Relaxed surfaces of CaCrP2O7 (P-1)

Miller indices refer to the conventional cell with roughly a = 6.3 Å, b = 6.5 Å, c = 6.9 Å, alpha = 83.1°, beta = 88.4°, gamma = 67.7°. A slab's termination, or an adsorbate's site, needn't be the most stable one. Unless it was free, the lattice is the bulk crystal's, which may come from another functional.

A (101) slab with OH added as an adsorbate (8 Ca, 8 Cr, 1 H, 57 O and 16 P atoms, net moment 1 μB), relaxed in r2SCAN+U with the first 28 atoms held:
90
Lattice="6.467 0 0 -2.8535 18.3659 0 0 0 23.5753" pbc="T T F"
O 2.647 3.891 6.207
O 1.219 13.074 6.208
O 5.163 4.336 6.448
O 3.736 13.519 6.448
Cr 0.723 4.23 6.641
Cr -0.705 13.41 6.642
O 2.348 0.464 6.926
O 0.919 9.648 6.929
P 3.902 3.738 7.046
P 2.474 12.922 7.047
O 4.261 2.165 7.173
O 2.833 11.348 7.172
O 1.213 6.073 7.619
O -0.214 15.255 7.62
P 3.558 0.819 7.738
P 2.13 10.003 7.74
O 3.281 9.003 7.76
O 1.856 18.185 7.759
Ca 0.486 0.531 8.235
Ca -0.943 9.714 8.239
O 0.505 2.933 8.353
O -0.924 12.116 8.355
O 3.633 4.287 8.462
O -0.814 7.372 8.55
O 2.206 13.47 8.463
O -2.24 16.555 8.55
Ca 3.401 6.74 8.881
Ca 1.975 15.924 8.882
P 0.362 6.456 8.82
P -1.066 15.634 8.824
O 3.09 1.198 9.17
O 1.671 10.384 9.17
O -0.369 5.117 9.346
O -1.778 14.292 9.36
P 0.229 3.656 9.671
P -1.166 12.83 9.688
O 1.297 6.922 9.94
O -0.138 16.119 9.942
Cr 3.477 3.291 10.234
Cr 2.122 12.515 10.256
O 5.582 3 10.478
O 1.484 3.913 10.489
O 3.568 8.616 10.503
O 4.209 12.161 10.509
O 0.112 13.096 10.461
O 0.862 0.378 10.615
O -0.534 9.552 10.586
O 2.107 17.847 10.577
Cr 2.96 0.079 10.845
Cr 1.576 9.292 10.829
O 2.285 14.819 11.144
P 4.826 8.822 11.321
O 3.663 5.626 11.357
P 3.357 18.076 11.411
O -1.036 7.379 11.628
O -2.527 16.618 11.749
O 3.36 2.209 11.92
O 2.013 11.441 11.957
Ca 1.526 5.821 12.184
Ca 0.138 14.99 12.17
P 3.202 15.277 12.28
P 4.665 6.161 12.377
O 1.39 8.289 12.577
O -2.106 14.351 12.578
O -0.065 17.461 12.613
O 5.928 0.441 12.723
O -0.669 5.201 12.672
O 4.5 9.506 12.656
Ca 5.9 2.833 12.87
Ca 4.496 11.941 13.132
P 2.848 2.573 13.341
O 1.69 3.564 13.301
P 1.41 11.808 13.338
O 0.241 12.773 13.254
O 2.339 15.685 13.466
O 3.957 6.789 13.567
O 0.709 10.424 13.803
O 2.148 1.221 13.883
P 1.102 8.88 13.972
P -0.335 18.014 14.025
O 4.038 2.939 14.179
O 2.519 12.186 14.268
Cr 4.33 8.668 14.389
Cr 2.846 17.519 14.439
O -0.162 8.27 14.563
O -1.593 17.418 14.631
O 2.369 8.762 14.809
O 0.923 17.883 14.864
O 4.533 10.385 15.099
H 3.694 10.674 15.482

A (101) slab with O2H added as an adsorbate (8 Ca, 8 Cr, 1 H, 58 O and 16 P atoms, net moment 1 μB), relaxed in r2SCAN+U with the first 28 atoms held:
91
Lattice="6.467 0 0 -2.8535 18.3659 0 0 0 23.5753" pbc="T T F"
O 2.647 3.891 6.207
O 1.219 13.074 6.208
O 5.163 4.336 6.448
O 3.736 13.519 6.448
Cr 0.723 4.23 6.641
Cr -0.705 13.41 6.642
O 2.348 0.464 6.926
O 0.919 9.648 6.929
P 3.902 3.738 7.046
P 2.474 12.922 7.047
O 4.261 2.165 7.173
O 2.833 11.348 7.172
O 1.213 6.073 7.619
O -0.214 15.255 7.62
P 3.558 0.819 7.738
P 2.13 10.003 7.74
O 3.281 9.003 7.76
O 1.856 18.185 7.759
Ca 0.486 0.531 8.235
Ca -0.943 9.714 8.239
O 0.505 2.933 8.353
O -0.924 12.116 8.355
O 3.633 4.287 8.462
O -0.814 7.372 8.55
O 2.206 13.47 8.463
O -2.24 16.555 8.55
Ca 3.401 6.74 8.881
Ca 1.975 15.924 8.882
P 0.361 6.453 8.823
P -1.064 15.638 8.822
O 3.089 1.202 9.165
O 1.664 10.38 9.171
O -0.361 5.109 9.342
O -1.794 14.298 9.346
P 0.243 3.653 9.676
P -1.198 12.838 9.673
O 1.287 6.923 9.946
O -0.129 16.103 9.939
Cr 3.503 3.299 10.23
Cr 2.053 12.474 10.234
O 5.604 2.983 10.482
O 1.505 3.909 10.479
O 4.155 12.175 10.474
O 0.056 13.086 10.493
O 2.137 17.837 10.542
O 0.873 0.408 10.64
O 3.54 8.664 10.574
O -0.56 9.566 10.614
Cr 2.989 0.09 10.825
Cr 1.54 9.264 10.847
O 3.722 5.634 11.128
O 2.269 14.803 11.267
P 4.789 8.897 11.408
P 3.382 18.04 11.386
O -2.473 16.586 11.65
O -1.091 7.438 11.741
O 3.393 2.185 11.9
O 1.937 11.374 11.913
Ca 1.602 5.802 12.19
Ca 0.148 14.998 12.191
P 4.647 6.095 12.258
P 3.251 15.319 12.322
O -0.651 5.171 12.534
O 0.005 17.423 12.544
O 1.38 8.265 12.61
O -2.068 14.369 12.597
O 5.919 0.321 12.744
O 4.509 9.618 12.725
Ca 5.91 2.811 12.895
Ca 4.504 12.019 12.856
P 2.86 2.537 13.319
O 1.689 3.51 13.275
P 1.445 11.741 13.339
O 0.288 12.734 13.31
O 3.792 6.479 13.456
O 2.501 15.857 13.528
O 2.175 1.16 13.824
O 0.748 10.389 13.89
P 1.11 8.816 14.025
P -0.275 17.97 13.958
O 4.035 2.914 14.166
O 2.644 12.102 14.166
Cr 4.29 8.324 14.438
O -1.524 17.313 14.526
Cr 2.929 17.667 14.497
O -0.15 8.219 14.625
O 0.963 17.832 14.809
O 2.366 8.672 14.864
O 6.087 0.676 15.725
O 3.186 17.822 16.502
H -2.332 17.628 16.624

A (101) slab with O2H added as an adsorbate (8 Ca, 8 Cr, 1 H, 58 O and 16 P atoms, net moment 1 μB), relaxed in r2SCAN+U with the first 28 atoms held:
91
Lattice="6.467 0 0 -2.8535 18.3659 0 0 0 23.5753" pbc="T T F"
O 2.647 3.891 6.207
O 1.219 13.074 6.208
O 5.163 4.336 6.448
O 3.736 13.519 6.448
Cr 0.723 4.23 6.641
Cr -0.705 13.41 6.642
O 2.348 0.464 6.926
O 0.919 9.648 6.929
P 3.902 3.738 7.046
P 2.474 12.922 7.047
O 4.261 2.165 7.173
O 2.833 11.348 7.172
O 1.213 6.073 7.619
O -0.214 15.255 7.62
P 3.558 0.819 7.738
P 2.13 10.003 7.74
O 3.281 9.003 7.76
O 1.856 18.185 7.759
Ca 0.486 0.531 8.235
Ca -0.943 9.714 8.239
O 0.505 2.933 8.353
O -0.924 12.116 8.355
O 3.633 4.287 8.462
O -0.814 7.372 8.55
O 2.206 13.47 8.463
O -2.24 16.555 8.55
Ca 3.401 6.74 8.881
Ca 1.975 15.924 8.882
P 0.363 6.455 8.821
P -1.065 15.637 8.823
O 3.09 1.194 9.17
O 1.66 10.385 9.166
O -0.366 5.113 9.342
O -1.79 14.293 9.341
P 0.23 3.654 9.672
P -1.193 12.837 9.674
O 1.297 6.919 9.939
O -0.139 16.105 9.947
Cr 3.479 3.287 10.229
Cr 2.062 12.48 10.229
O 5.583 2.989 10.471
O 1.482 3.901 10.495
O 4.162 12.168 10.473
O 0.063 13.083 10.491
O 0.868 0.381 10.612
O 3.554 8.657 10.564
O 2.115 17.843 10.575
O -0.568 9.605 10.653
Cr 2.968 0.081 10.846
Cr 1.553 9.278 10.835
O 2.296 14.817 11.13
O 3.704 5.613 11.215
P 4.798 8.871 11.413
P 3.365 18.078 11.406
O -1.044 7.404 11.636
O -2.514 16.62 11.742
O 3.36 2.185 11.906
O 1.957 11.367 11.9
Ca 1.588 5.834 12.189
Ca 0.179 14.986 12.194
P 4.685 6.129 12.266
P 3.223 15.275 12.258
O -2.074 14.35 12.531
O -0.64 5.185 12.571
O 1.413 8.253 12.555
O -0.046 17.452 12.612
O 5.94 0.435 12.723
Ca 5.95 2.834 12.848
O 4.5 9.481 12.782
Ca 4.507 11.978 12.854
P 2.881 2.56 13.334
O 1.73 3.559 13.307
P 1.448 11.724 13.325
O 0.291 12.717 13.291
O 3.886 6.646 13.463
O 2.372 15.662 13.459
O 0.737 10.367 13.843
O 2.179 1.212 13.892
P 1.129 8.8 13.97
P -0.312 18.004 14.026
O 4.087 2.918 14.152
O 2.643 12.078 14.159
Cr 2.868 17.511 14.434
O -0.127 8.164 14.525
Cr 4.331 8.268 14.568
O -1.573 17.408 14.629
O 2.379 8.681 14.808
O 0.944 17.858 14.863
O 4.29 8.111 16.367
O -1.035 7.6 17.033
H 5.009 7.268 17.838

A (101) slab with O2H added as an adsorbate (8 Ca, 8 Cr, 1 H, 58 O and 16 P atoms, net moment 1 μB), relaxed in r2SCAN+U with the first 28 atoms held:
91
Lattice="6.467 0 0 -2.8535 18.3659 0 0 0 23.5753" pbc="T T F"
O 2.647 3.891 6.207
O 1.219 13.074 6.208
O 5.163 4.336 6.448
O 3.736 13.519 6.448
Cr 0.723 4.23 6.641
Cr -0.705 13.41 6.642
O 2.348 0.464 6.926
O 0.919 9.648 6.929
P 3.902 3.738 7.046
P 2.474 12.922 7.047
O 4.261 2.165 7.173
O 2.833 11.348 7.172
O 1.213 6.073 7.619
O -0.214 15.255 7.62
P 3.558 0.819 7.738
P 2.13 10.003 7.74
O 3.281 9.003 7.76
O 1.856 18.185 7.759
Ca 0.486 0.531 8.235
Ca -0.943 9.714 8.239
O 0.505 2.933 8.353
O -0.924 12.116 8.355
O 3.633 4.287 8.462
O -0.814 7.372 8.55
O 2.206 13.47 8.463
O -2.24 16.555 8.55
Ca 3.401 6.74 8.881
Ca 1.975 15.924 8.882
P 0.359 6.451 8.822
P -1.063 15.64 8.821
O 3.098 1.204 9.167
O 1.661 10.381 9.17
O -0.362 5.109 9.348
O -1.791 14.3 9.349
P 0.248 3.651 9.68
P -1.197 12.838 9.673
O 1.283 6.928 9.945
O -0.124 16.109 9.936
Cr 3.517 3.315 10.242
Cr 2.054 12.469 10.231
O 5.615 2.982 10.495
O 1.522 3.924 10.456
O 4.157 12.176 10.474
O 0.059 13.087 10.492
O 2.182 17.862 10.545
O 0.929 0.399 10.64
O 3.526 8.67 10.572
O -0.572 9.568 10.615
Cr 3.034 0.099 10.823
Cr 1.527 9.265 10.846
O 3.689 5.645 11.134
O 2.273 14.82 11.255
P 4.774 8.902 11.407
P 3.436 18.037 11.381
O -2.436 16.573 11.632
O -1.114 7.441 11.742
O 1.93 11.375 11.909
O 3.417 2.241 11.956
Ca 1.546 5.799 12.167
Ca 0.149 14.996 12.188
P 4.605 6.109 12.267
P 3.266 15.315 12.305
O 0.086 17.431 12.543
O -0.702 5.18 12.561
O 1.349 8.274 12.612
O -2.066 14.354 12.584
O 4.493 9.625 12.723
O 5.995 0.305 12.755
Ca 4.515 12.012 12.86
Ca 5.766 2.826 13.014
O 1.526 3.461 13.194
P 2.744 2.57 13.322
P 1.444 11.748 13.336
O 0.299 12.755 13.306
O 3.743 6.509 13.455
O 2.53 15.867 13.516
O 2.171 1.14 13.815
O 0.726 10.406 13.883
P 1.082 8.829 14.024
P -0.211 17.975 13.955
O 3.808 3.072 14.245
O 2.647 12.097 14.162
Cr 4.259 8.34 14.442
Cr 3.039 17.662 14.445
O -1.427 17.246 14.51
O -0.18 8.24 14.628
O 1.065 17.929 14.786
O 2.337 8.691 14.865
O 5.764 1.868 15.292
H 4.828 1.793 15.545
O 6.356 0.619 15.631

A (101) slab with O2H added as an adsorbate (8 Ca, 8 Cr, 1 H, 58 O and 16 P atoms, net moment 1 μB), relaxed in r2SCAN+U with the first 28 atoms held:
91
Lattice="6.467 0 0 -2.8535 18.3659 0 0 0 23.5753" pbc="T T F"
O 2.647 3.891 6.207
O 1.219 13.074 6.208
O 5.163 4.336 6.448
O 3.736 13.519 6.448
Cr 0.723 4.23 6.641
Cr -0.705 13.41 6.642
O 2.348 0.464 6.926
O 0.919 9.648 6.929
P 3.902 3.738 7.046
P 2.474 12.922 7.047
O 4.261 2.165 7.173
O 2.833 11.348 7.172
O 1.213 6.073 7.619
O -0.214 15.255 7.62
P 3.558 0.819 7.738
P 2.13 10.003 7.74
O 3.281 9.003 7.76
O 1.856 18.185 7.759
Ca 0.486 0.531 8.235
Ca -0.943 9.714 8.239
O 0.505 2.933 8.353
O -0.924 12.116 8.355
O 3.633 4.287 8.462
O -0.814 7.372 8.55
O 2.206 13.47 8.463
O -2.24 16.555 8.55
Ca 3.401 6.74 8.881
Ca 1.975 15.924 8.882
P 0.361 6.453 8.823
P -1.064 15.638 8.822
O 3.089 1.203 9.164
O 1.663 10.379 9.171
O -0.361 5.109 9.343
O -1.792 14.298 9.345
P 0.24 3.653 9.675
P -1.196 12.838 9.673
O 1.287 6.922 9.946
O -0.129 16.105 9.939
Cr 3.497 3.299 10.232
Cr 2.054 12.476 10.234
O 5.598 2.983 10.481
O 1.5 3.905 10.484
O 4.156 12.175 10.474
O 0.057 13.085 10.495
O 2.139 17.841 10.543
O 0.876 0.413 10.638
O 3.538 8.664 10.577
O -0.561 9.565 10.616
Cr 2.992 0.094 10.824
Cr 1.538 9.265 10.847
O 3.717 5.633 11.129
O 2.275 14.806 11.246
P 4.787 8.898 11.409
P 3.386 18.043 11.385
O -2.467 16.588 11.641
O -1.094 7.438 11.742
O 3.388 2.188 11.906
O 1.937 11.376 11.912
Ca 1.597 5.801 12.191
Ca 0.158 15.004 12.197
P 4.641 6.096 12.26
P 3.253 15.32 12.305
O -0.657 5.171 12.537
O 0.016 17.433 12.544
O 1.375 8.267 12.611
O -2.068 14.372 12.59
O 5.93 0.32 12.746
O 4.508 9.619 12.726
Ca 5.9 2.811 12.894
Ca 4.511 12.024 12.856
P 2.851 2.533 13.326
O 1.681 3.508 13.281
P 1.448 11.743 13.339
O 0.296 12.74 13.312
O 3.785 6.482 13.457
O 2.483 15.855 13.502
O 2.161 1.158 13.83
O 0.744 10.393 13.887
P 1.107 8.82 14.025
P -0.301 17.964 13.956
O 4.026 2.903 14.176
O 2.649 12.099 14.166
Cr 4.288 8.334 14.436
O -1.551 17.295 14.491
Cr 2.93 17.65 14.487
O -0.153 8.224 14.628
O 0.935 17.818 14.82
O 2.364 8.677 14.863
O 6.034 0.637 15.75
O 2.947 17.789 16.503
H 1.998 17.875 16.716

A (101) slab (8 Ca, 8 Cr, 56 O and 16 P atoms), relaxed in r2SCAN+U with the first 28 atoms held:
88
Lattice="6.467 0 0 -2.8535 18.3659 0 0 0 23.5753" pbc="T T F"
O 2.647 3.891 6.207
O 1.219 13.074 6.208
O 5.163 4.336 6.448
O 3.736 13.519 6.448
Cr 0.723 4.23 6.641
Cr -0.705 13.41 6.642
O 2.348 0.464 6.926
O 0.919 9.648 6.929
P 3.902 3.738 7.046
P 2.474 12.922 7.047
O 4.261 2.165 7.173
O 2.833 11.348 7.172
O 1.213 6.073 7.619
O -0.214 15.255 7.62
P 3.558 0.819 7.738
P 2.13 10.003 7.74
O 3.281 9.003 7.76
O 1.856 18.185 7.759
Ca 0.486 0.531 8.235
Ca -0.943 9.714 8.239
O 0.505 2.933 8.353
O -0.924 12.116 8.355
O 3.633 4.287 8.462
O -0.814 7.372 8.55
O 2.206 13.47 8.463
O -2.24 16.555 8.55
Ca 3.401 6.74 8.881
Ca 1.975 15.924 8.882
P 0.362 6.454 8.822
P -1.065 15.638 8.822
O 3.088 1.196 9.168
O 1.663 10.379 9.171
O -0.363 5.11 9.337
O -1.79 14.294 9.34
P 0.23 3.654 9.671
P -1.197 12.838 9.673
O 1.288 6.92 9.947
O -0.138 16.107 9.946
Cr 3.481 3.293 10.23
Cr 2.054 12.477 10.232
O 5.581 2.987 10.466
O 1.481 3.895 10.498
O 4.154 12.172 10.469
O 0.055 13.079 10.499
O 0.868 0.4 10.61
O 3.54 8.67 10.577
O -0.56 9.576 10.612
O 2.113 17.862 10.575
Cr 2.966 0.093 10.846
Cr 1.541 9.274 10.848
O 3.73 5.643 11.128
O 2.302 14.836 11.125
P 4.79 8.909 11.406
P 3.363 18.099 11.404
O -1.086 7.452 11.738
O -2.513 16.643 11.738
O 3.365 2.194 11.909
O 1.935 11.375 11.91
Ca 1.616 5.825 12.194
Ca 0.191 15.008 12.195
P 4.655 6.109 12.254
P 3.228 15.299 12.252
O -0.636 5.192 12.526
O -2.064 14.379 12.52
O 1.383 8.278 12.614
O -0.04 17.46 12.612
O 5.942 0.453 12.724
O 4.514 9.63 12.725
Ca 5.954 2.851 12.839
Ca 4.527 12.036 12.842
P 2.888 2.566 13.339
O 1.735 3.564 13.314
P 1.46 11.749 13.34
O 0.308 12.747 13.316
O 3.803 6.49 13.455
O 2.377 15.677 13.455
O 2.184 1.218 13.894
O 0.758 10.401 13.899
P 1.117 8.829 14.029
P -0.308 18.012 14.027
O 4.095 2.919 14.157
O 2.668 12.103 14.156
Cr 4.298 8.342 14.435
Cr 2.873 17.532 14.433
O -0.144 8.232 14.63
O -1.568 17.414 14.628
O 2.373 8.678 14.866
O 0.948 17.864 14.865
